Relaxed point defects in Y2SiSe (R-3m)

Each is one defect in a periodic cell, named by the atoms that it adds and removes. Nearby atoms may have rearranged, and its site needn't be the most stable one. Unless it was free, the lattice is the bulk crystal's, which may come from another functional.

One Se vacancy (Se11Si12Y24), relaxed in r2SCAN+rVV10:
47
Lattice="-8.188 2.3637 -6.7844 -2.047 -8.2728 -6.7844 10.2349 -22.4548 13.5689" pbc="T T T"
Se -8.189 -7.09 -10.177
Y -6.133 -12.997 -8.384
Y -6.149 -5.908 -8.386
Y -8.191 -2.371 -8.386
Si -4.091 -11.817 -6.78
Si -6.139 -8.271 -6.78
Si -4.096 -4.729 -6.789
Si -6.144 -1.183 -6.789
Y -4.095 -14.142 -5.196
Y -2.044 -10.629 -5.183
Y -4.086 -7.093 -5.183
Y -6.15 -3.551 -5.178
Se -2.048 -20.09 -3.392
Se -2.05 -13.001 -3.39
Se -4.088 -9.451 -3.392
Se -2.046 -5.91 -3.392
Se -4.094 -2.364 -3.392
Y -0.005 -18.908 -1.603
Y -2.012 -15.343 -1.587
Y 0.006 -11.813 -1.6
Y -2.05 -8.275 -1.591
Y -2.038 -1.177 -1.607
Si -0.002 -21.274 0.005
Si 2.055 -17.733 0.021
Si 0.002 -14.181 -0.005
Si -2.047 -10.627 0.021
Si -0.009 -7.096 0.023
Y 2.05 -27.18 1.591
Y 2.012 -20.112 1.587
Y 0.005 -16.547 1.603
Y 2.053 -12.996 1.601
Y 0.034 -9.476 1.589
Se 4.088 -26.004 3.392
Se 2.05 -22.454 3.39
Se 2.048 -15.365 3.392
Se 2.044 -8.275 3.395
Y 6.135 -24.822 5.183
Y 4.095 -21.313 5.196
Y 2.013 -17.706 5.196
Y 4.093 -14.187 5.182
Si 2.056 -20.086 6.761
Si 6.133 -20.086 6.764
Si 4.094 -16.555 6.764
Y 8.182 -26.005 8.384
Y 6.133 -22.458 8.384
Y 6.142 -15.359 8.387
Se 8.191 -21.27 10.174
